Relaxed structures: amorphous Si69Y17La14 oxynitride with 45% N

A learned potential made each cell by melting and quenching, and DFT then relaxed it at 0 K.

A cell of the glass, with its volume free (La6N27O33Si27Y7), relaxed in r2SCAN+rVV10:
100
Lattice="10.9001 0 0 0 10.9001 0 0 0 10.9001" pbc="T T T"
O 5.802 5.052 0
O 0.158 0.521 0.139
Si 1.043 7.789 0.133
N 10.178 3.595 0.533
O 5.266 2.062 0.573
N 10.87 6.526 0.716
O 3.128 0.574 0.986
N 1.369 9.201 1.109
N 4.989 7.4 1.184
Y 1.074 2.31 1.3
Si 3.007 9.838 1.397
Si 0.157 10.418 1.449
Si 5.614 5.807 1.466
La 8.548 7.641 1.676
Si 4.222 1.681 1.751
O 9.572 10.025 1.889
Si 9.379 3.57 2.061
N 3.113 2.862 2.191
N 7.016 6.047 2.231
La 7.72 0.76 2.339
O 7.784 3.221 2.306
Si 0.147 6.053 2.391
O 1.049 0.326 2.567
O 4.409 5.19 2.572
Si 5.207 8.382 2.624
N 10.082 2.195 2.806
N 1.477 5.018 2.844
N 9.696 5.091 2.802
N 3.84 9.415 2.753
O 5.144 1.074 2.937
Si 3.077 4.315 2.975
N 6.79 9.236 2.954
N 0.104 7.544 3.193
Y 7.658 4.959 3.895
N 5.395 7.611 4.146
N 8.412 7.102 4.425
Si 7.027 8.125 4.387
La 1.175 9.844 4.389
Si 10.175 2.177 4.48
Si 1.059 4.69 4.52
Si 10.075 7.357 4.57
Y 5.226 10.477 4.553
N 2.798 4.402 4.811
O 7.378 0.825 4.861
O 0.396 3.284 4.955
O 10.344 0.693 5.121
O 8.818 2.983 5.227
O 0.133 5.909 5.262
Y 4.21 6.266 5.292
O 10.269 8.779 5.352
O 3.248 9.981 5.478
O 6.3 5.552 5.747
O 7.023 8.972 5.817
Si 7.727 1.983 5.985
O 3.817 2.155 6.33
Si 3.16 3.658 6.395
Y 8.863 10.168 6.37
N 6.399 2.918 6.556
O 5.481 0.283 6.701
O 4.113 7.868 6.756
Si 3.157 9.201 6.905
Si 6.048 4.557 7.05
O 1.514 8.92 6.961
O 8.366 1.225 7.249
Si 5.199 1.854 7.163
N 4.329 4.658 7.178
N 1.803 3.696 7.351
La 10.108 5.15 7.408
O 1.567 6.513 7.725
N 9.886 7.667 7.762
Y 6.099 7.492 7.866
Si 0.704 7.846 7.925
O 0.934 0.926 8.033
O 10.367 3.037 8.191
Si 1.042 2.531 8.281
N 6.911 5.308 8.306
N 3.56 10.071 8.251
Si 5.134 10.613 8.294
N 6.324 9.531 8.724
O 9.095 10.135 8.724
N 5.207 1.383 8.843
La 2.759 5.104 9.133
Si 9.638 8.572 9.186
O 0.24 5.215 9.439
O 4.541 7.08 9.364
Y 2.019 0.032 9.621
La 9.297 1.643 9.575
N 0.519 8.554 9.561
O 1.726 2.562 9.825
Si 7.584 9.87 9.766
N 7.318 3.008 9.896
Si 7.128 4.672 9.9
Si 6.254 1.756 10.202
N 8.354 8.425 10.283
O 8.568 5.452 10.371
N 7.3 0.399 10.644
Si 10.166 5.129 10.716
Si 4.043 7.73 10.728
O 2.502 7.019 10.846
O 3.692 9.321 10.851

A cell of the glass, with its volume free (La5N28O34Si29Y7), relaxed in r2SCAN+rVV10:
103
Lattice="11.0011 0 0 0 11.0011 0 0 0 11.0011" pbc="T T T"
Y 1.123 2.315 0.176
O 6.205 6.806 0.333
O 4.975 3.917 0.408
N 8.891 5.266 0.386
O 5.088 10.118 0.616
O 10.608 0.69 0.905
Si 3.579 9.418 0.956
Si 9.353 10.587 0.984
Si 7.327 1.42 1.079
O 8.387 2.735 1.068
Si 9.856 7.713 1.198
Si 4.705 2.6 1.416
O 8.264 7.798 1.391
N 10.357 9.286 1.64
O 4.125 8.052 1.751
N 2.626 10.383 1.949
N 8.225 0.3 1.981
Y 7.275 5.99 1.987
O 10.64 6.628 2.148
N 6.065 2.005 2.201
O 2.285 6.083 2.272
O 3.552 3.119 2.44
O 1.072 2.321 2.463
O 5.042 5.577 2.495
Si 3.827 6.64 2.489
Y 9.965 1.676 2.96
Si 0.987 6.753 3.032
Si 10.735 9.214 3.267
Si 2.285 2.753 3.408
N 1.259 8.389 3.373
Si 2.049 9.994 3.466
Si 6.465 1.574 3.828
N 0.274 10.695 3.94
La 5.514 9.046 4.03
O 3.882 7.064 4.062
O 6.27 0.047 4.157
O 7.972 2.148 4.184
O 9.666 8.354 4.185
O 1.854 4.055 4.295
O 7.098 7.191 4.253
O 2.92 1.675 4.448
N 10.154 3.511 4.42
N 0.489 6.239 4.648
N 7.548 4.731 4.79
O 5.455 2.377 4.888
La 4.976 4.927 4.853
N 2.944 9.862 4.886
Si 0.41 4.464 5.037
Si 8.598 3.429 5.125
Si 10.464 7.533 5.373
Si 7.687 6.255 5.467
Si 4.019 1.939 5.645
Y 2.53 7.705 5.619
Si 0.064 10.52 5.697
N 0.319 8.827 6.131
O 9.499 10.913 6.065
O 3.699 3.365 6.328
N 9.354 6.679 6.446
N 5.256 8.967 6.434
Si 2.68 10.598 6.444
N 1.188 0.428 6.543
N 4.103 6.282 6.572
N 4.134 0.581 6.659
O 8.584 2.999 6.689
N 0.47 4.372 6.752
O 6.836 0.215 6.921
N 6.821 6.64 6.923
Si 5.237 7.416 7.183
Si 5.38 10.463 7.223
Si 8.404 10.634 7.313
Si 10.818 5.763 7.467
N 1.099 6.868 7.614
N 2.642 9.218 7.639
Si 8.158 7.494 7.691
Si 0.974 8.57 7.765
N 8.105 9.11 7.798
La 10.777 1.944 7.927
La 2.766 4.916 7.876
La 6.929 2.277 8.211
O 8.83 0.793 8.369
O 0.06 9.281 8.817
O 4.898 3.706 8.865
O 10.217 5.409 8.916
N 4.912 7.599 8.871
Si 3.818 8.967 9.037
N 5.002 10.38 8.973
N 8.099 6.912 9.272
O 1.132 0.968 9.603
O 7.732 3.759 9.646
Y 6.213 5.62 9.673
O 2.557 3.739 10.043
Si 9.401 6.224 10.083
Si 4.081 3.213 10.177
O 10.294 3.068 10.255
Y 7.092 8.743 10.365
Si 5.173 0.343 10.471
N 2.893 9.088 10.452
N 6.685 1.069 10.551
O 8.892 9.925 10.618
Y 0.82 10.052 10.601
O 10.394 7.386 10.703
Si 8.892 3.689 10.813
N 4.059 1.661 10.996

A cell of the glass, with its volume free (La6N27O33Si27Y7), relaxed in r2SCAN+rVV10:
100
Lattice="10.89 0 0 0 10.89 0 0 0 10.89" pbc="T T T"
La 8.723 7.537 0.132
N 9.94 3.218 0.183
O 10.614 6.392 0.173
O 3.764 2.03 0.284
La 4.158 7.003 0.359
O 2.584 10.642 0.437
Si 4.442 3.426 0.672
Y 0.053 0.972 1.019
N 1.709 8.109 1.073
O 8.829 0.388 1.215
O 8.136 4.782 1.282
N 6.555 6.852 1.353
Si 0.472 6.87 1.484
Si 1.812 4.303 1.588
N 3.54 4.659 1.562
O 7.26 9.304 1.66
O 1.135 2.924 2.138
N 5.388 3.147 2.055
N 4.517 8.517 2.13
Si 6.18 8.234 2.334
N 1.002 5.539 2.435
Si 7.199 5.631 2.361
N 10.396 7.951 2.438
Si 7.891 10.655 2.365
O 6.569 0.74 2.505
Si 0.956 8.919 2.578
N 0.732 10.573 2.658
Y 9.882 3.982 2.852
Si 6.492 2.293 3.018
Si 4.496 4.297 3.034
O 7.959 2.942 3.152
N 5.85 5.277 3.507
O 8.406 5.81 3.483
Si 3.65 8.535 3.594
N 2.014 8.339 3.742
O 8.351 10.284 3.851
N 6.547 7.981 3.985
O 3.365 4.167 4.173
Si 0.617 0.122 4.276
O 10.526 1.473 4.272
O 4.006 7.05 4.385
La 8.99 7.996 4.448
O 5.889 2.322 4.533
Y 1.904 6.166 4.54
Si 5.599 6.704 4.503
O 4.184 9.667 4.688
O 10.826 9.706 5.077
N 1.989 0.466 5.204
N 9.908 3.953 5.197
La 6.578 0.172 5.461
La 7.448 4.059 5.49
Si 9.898 2.296 5.609
Y 2.098 2.787 5.562
O 0.176 7.249 5.73
Si 3.121 10.288 5.805
O 8.364 1.832 5.94
O 5.786 6.247 6.028
O 1.666 4.865 6.297
Si 0.522 8.762 6.334
O 4.268 0.428 6.508
O 0.121 1.946 6.742
N 2.244 8.988 6.772
O 8.451 5.982 6.89
Y 10.586 5.474 7.179
N 7.504 9.711 7.165
N 3.143 2.767 7.449
Si 5.385 6.241 7.63
N 10.436 9.257 7.588
O 4.936 9.125 7.693
Si 4.184 1.534 7.787
N 6.282 4.755 7.99
N 3.809 6.509 8.03
Si 2.59 7.727 8.061
Si 8.962 9.825 8.069
Y 0.591 0.441 8.215
Si 7.659 5.846 8.327
O 1.274 6.816 8.271
N 5.725 1.924 8.363
Y 2.529 4.635 8.387
Si 6.558 8.911 8.376
N 6.546 7.196 8.508
O 9.28 0.453 8.678
O 0.367 4.026 8.676
N 3.437 0.411 8.943
Si 4.219 9.777 9.027
Si 6.033 3.437 9.073
O 8.154 9.124 9.398
N 2.97 8.671 9.549
N 8.648 5.461 9.58
O 5.713 9.703 9.797
La 7.41 0.799 10.028
N 1.235 1.802 10.061
Si 0.448 3.356 10.138
O 4.779 4.121 10.097
N 7.265 3.112 10.175
O 0.394 9.965 10.288
Si 2.74 1.082 10.375
Si 8.534 4.123 10.648
Si 1.786 9.289 10.74
O 1.666 4.331 10.809

A cell of the glass, with its volume free (La6N28O34Si29Y6), relaxed in r2SCAN+rVV10:
103
Lattice="10.9764 0 0 0 10.9764 0 0 0 10.9764" pbc="T T T"
N 4.799 10.418 0.092
N 7.635 3.306 0.242
Si 4.655 5.26 0.188
N 0.874 0.847 0.531
O 5.028 6.821 0.773
O 7.498 9.509 0.834
Y 7.925 0.76 0.925
N 0.405 6.904 1.051
Si 0.058 5.201 1.181
O 3.313 1.442 1.285
O 5.094 4.268 1.45
O 9.343 5.029 1.384
Si 8.293 8.237 1.413
Si 4.621 0.45 1.455
Si 8.426 3.676 1.696
O 5.929 1.323 1.822
O 9.321 2.363 2.046
O 7.208 7.109 2.044
O 0.777 4.096 2.112
O 2.547 8.882 2.067
Si 5.581 7.061 2.317
Y 0.443 1.932 2.484
O 5.047 8.481 2.783
N 9.205 8.508 2.865
Si 5.676 4.322 3
O 4.238 10.783 2.958
O 7.832 10.965 3.009
N 7.468 4.122 3.113
Y 0.618 8.328 3.162
Si 3.68 9.258 3.199
N 5.329 5.916 3.501
N 10.586 10.88 3.491
Si 9.048 10.1 3.602
O 5.091 3.249 4.013
Y 6.006 1.209 4.054
Y 8.137 6.584 4.078
N 0.852 6.427 4.243
O 9.729 4.407 4.397
Si 8.268 3.621 4.623
N 3.015 8.764 4.64
O 1.657 1.059 4.659
La 3.149 6.043 4.814
Si 0.238 0.142 5.067
N 7.962 2.066 5.071
Si 10.85 5.457 5.172
O 7.048 7.926 5.192
N 8.708 10.092 5.335
N 4.387 1.126 5.654
N 0.568 9.519 5.67
O 6.249 10.516 5.764
Si 8.762 0.817 5.872
Si 2.757 1.218 5.888
O 7.721 4.67 5.888
O 0.788 4.32 5.968
Si 2.188 9.238 6.02
Si 7.323 9.279 5.994
N 9.728 6.437 6.13
N 10.382 1.113 6.199
O 3.364 4.217 6.36
Si 4.808 10.764 6.66
O 4.5 6.52 6.852
O 4.757 9.111 6.905
N 2.683 10.698 6.891
Si 1.943 3.838 7.033
Si 8.683 5.489 7.089
N 2.027 2.127 7.225
O 2.381 8.039 7.18
La 5.574 4.51 7.324
O 8.12 0.718 7.42
La 10.14 8.707 7.376
Si 4.007 7.855 7.58
O 7.753 8.988 7.56
O 7.485 6.084 8.019
N 5.36 0.309 8.218
Si 2.028 0.675 8.186
N 9.577 4.601 8.272
Si 6.887 1.103 8.439
N 1.556 4.71 8.438
La 9.86 2.119 8.451
N 7.004 2.781 8.579
O 0.535 0.269 8.757
Si 0.005 5.258 8.955
O 10.792 6.904 9.175
O 4.292 7.958 9.161
N 2.934 0.577 9.59
La 6.52 9.027 9.717
O 7.181 0.33 9.834
Si 4.625 0.555 9.774
N 5.718 4.79 9.902
Si 6.313 3.177 10.129
Si 1.963 4.445 10.142
Y 8.097 5.413 10.109
O 9.58 0.55 10.291
O 5.094 2.076 10.271
O 2.346 2.919 10.353
N 0.246 9.167 10.408
Si 0.06 10.831 10.404
N 0.263 4.626 10.531
Si 10.514 7.676 10.742
N 3.038 5.521 10.808
N 8.819 7.494 10.915
La 2.682 8.018 10.908
Si 2.33 1.435 10.972

A cell of the glass, with its volume free (La5N26O33Si27Y7), relaxed in r2SCAN+rVV10:
98
Lattice="10.9747 0 0 0 10.9747 0 0 0 10.9747" pbc="T T T"
N 3.448 2.267 0.106
N 9.765 3.564 0.416
N 7.571 0.976 0.611
Si 5.826 5.294 0.628
O 7.637 8.732 0.602
Si 3.001 3.82 0.703
Y 3.256 6.98 0.794
Si 0.322 3.162 0.933
N 7.231 4.427 0.939
Y 2.266 0.116 0.986
O 0.518 1.559 1.014
N 10.141 7.882 1.027
O 1.899 8.627 1.081
Y 9.584 0.407 1.248
N 5.722 6.841 1.335
N 4.38 4.609 1.371
La 5.914 2.206 1.605
N 1.593 3.971 1.624
Si 8.735 4.097 1.691
O 4.407 0.074 1.84
Si 6.916 7.958 1.844
Si 0.473 8.624 1.853
O 0.385 10.204 2.29
O 9.598 5.33 2.373
Si 9.63 6.947 2.39
O 6.096 9.039 2.797
N 8.422 2.925 2.862
O 3.374 7.438 2.969
N 8.107 7.432 2.954
N 0.136 7.491 3.15
Si 5.15 10.328 3.083
O 8.912 10.928 3.398
O 6.258 0.554 3.568
La 4.888 5.635 3.622
Si 3.345 8.351 4.321
N 4.054 9.888 4.282
Si 7.695 0.372 4.377
Si 7.889 3.149 4.394
O 6.18 3.327 4.401
O 1.576 1.542 4.711
Si 0.541 7.645 4.735
O 1.78 8.752 4.898
La 10.635 0.316 5.077
Y 7.802 8.081 5.077
O 3.79 3.845 5.18
N 8.258 1.703 5.333
La 1.405 3.945 5.396
N 3.853 7.18 5.431
N 6.501 6.165 5.493
O 0.997 6.306 5.483
O 10.236 8.449 5.469
O 7.465 10.181 5.452
Y 3.076 0.387 5.644
N 8.517 4.167 5.648
Si 5.15 3.11 5.746
O 4.888 1.529 6.034
Si 5.261 7.029 6.319
Si 7.297 5.023 6.524
O 5.961 8.466 6.503
Si 9.023 2.756 6.599
N 10.717 2.46 6.651
N 5.975 3.946 7.005
Si 10.204 8.74 7.165
Y 2.365 7.249 7.284
O 8.66 8.115 7.343
N 10.106 10.384 7.332
La 6.025 10.565 7.346
O 3.152 9.812 7.417
O 1.92 5.114 7.645
O 1.732 0.962 7.682
N 4.68 6.283 7.769
O 0.427 7.935 7.81
N 7.887 5.618 7.981
Si 0.416 1.926 8.141
O 8.447 2.821 8.072
Si 5.068 4.632 8.298
Si 7.99 7.17 8.513
N 3.824 3.476 8.567
Si 2.689 10.864 8.58
N 7.763 0.175 8.747
O 4.11 0.73 8.838
Si 2.304 4.195 8.907
Si 9.485 10.84 8.877
O 6.568 7.892 8.995
O 1.11 3.095 9.072
O 10.372 1.243 9.182
Si 5.245 6.97 9.262
Si 4.356 2.191 9.634
Y 8.053 4.086 9.711
N 6.036 2.301 9.817
N 5.663 5.362 9.844
O 8.927 7.233 9.816
O 4.001 7.748 9.896
Si 7.153 1.061 10.016
O 2.053 10.478 9.954
N 9.721 9.958 10.297
O 2.554 4.943 10.359
Si 9.109 8.517 10.839

A cell of the glass, with its volume free (La6N27O33Si27Y7), relaxed in r2SCAN+rVV10:
100
Lattice="10.9062 0 0 0 10.9062 0 0 0 10.9062" pbc="T T T"
N 6.042 8.292 0.032
O 4.062 6.278 0.33
N 2.08 8.877 0.39
O 4.601 10.684 0.704
Si 9.587 10.872 0.726
La 2.164 0.351 0.835
N 7.833 3.413 0.777
Si 8.102 5.067 0.82
O 1.542 2.792 0.857
O 8.487 7.869 0.972
N 6.543 5.719 1.083
Si 2.812 5.666 1.176
Si 5.311 9.346 1.189
O 0.057 7.461 1.518
O 9.19 1.262 1.592
Si 1.512 8.158 1.789
O 3.294 4.274 1.982
O 10.048 9.854 1.95
Si 8.171 2.414 2.077
O 6.605 9.774 2.127
N 9.081 5.702 2.175
Si 9.5 7.406 2.215
O 4.566 8.326 2.215
N 6.601 1.68 2.358
Si 2.162 3.11 2.375
N 2.405 6.795 2.397
O 3.133 1.793 2.744
Y 6.79 7.296 2.762
O 0.592 0.905 2.977
Si 6.537 0.178 3.144
N 1.448 9.244 3.191
Si 0.09 10.308 3.2
Si 3.795 7.3 3.257
La 5.654 3.891 3.359
N 8.719 3.171 3.501
O 4.791 6.065 3.487
O 1.235 3.588 3.575
Si 8.892 4.837 3.661
N 8.872 8.045 3.684
O 4.985 0.036 3.761
O 7.363 5.42 4.1
Si 3.755 1.059 4.162
N 7.662 10.864 4.36
O 6.212 8.19 4.582
O 10.167 10.277 4.62
N 3.507 8.122 4.722
Si 8.633 9.478 4.692
La 10.413 2.047 4.795
O 4.542 2.311 4.845
Si 2.273 9.343 4.777
O 9.906 5.241 4.888
N 2.68 0.096 5.098
La 1.312 5.084 5.579
Si 5.002 8.165 5.639
Y 7.907 6.659 5.862
O 1.271 8.762 5.971
La 6.301 0.441 6.307
N 8.125 8.999 6.263
N 1.256 2.973 6.527
O 4.93 9.546 6.564
N 5.446 6.968 6.726
O 9.563 2.752 7.232
Y 2.608 0.994 7.272
N 7.365 4.994 7.252
O 10.09 7.704 7.417
Si 0.837 8.019 7.376
O 4.497 4.549 7.52
O 4.56 1.812 7.626
Si 5.873 5.603 7.652
N 1.411 6.457 7.705
Si 8.889 8.831 7.741
Si 0.172 2.738 7.835
O 0.591 1.096 8.178
N 9.411 10.396 8.23
Si 4.483 3.185 8.51
Y 5.64 8.519 8.491
N 0.961 9.2 8.643
O 6.619 10.659 8.589
Y 8.22 3.724 8.861
Y 3.26 5.947 8.982
O 3.486 8.185 9.028
N 7.989 8.167 9.014
Si 0.017 10.649 8.987
Si 8.123 0.062 9.183
N 5.587 6.233 9.207
O 5.904 3.269 9.312
N 0.252 3.703 9.259
O 8.108 1.636 9.429
O 2.829 10.773 9.437
N 3.108 3.297 9.479
Y 10.806 6.041 9.616
Si 2.387 9.193 9.65
Si 1.653 3.671 10.269
O 8.838 5.445 10.287
N 10.879 0.158 10.598
Si 7.775 8.614 10.617
La 6.136 1.588 10.846
N 1.707 5.332 10.833
Si 5.659 6.501 10.832
N 8.167 10.296 10.788
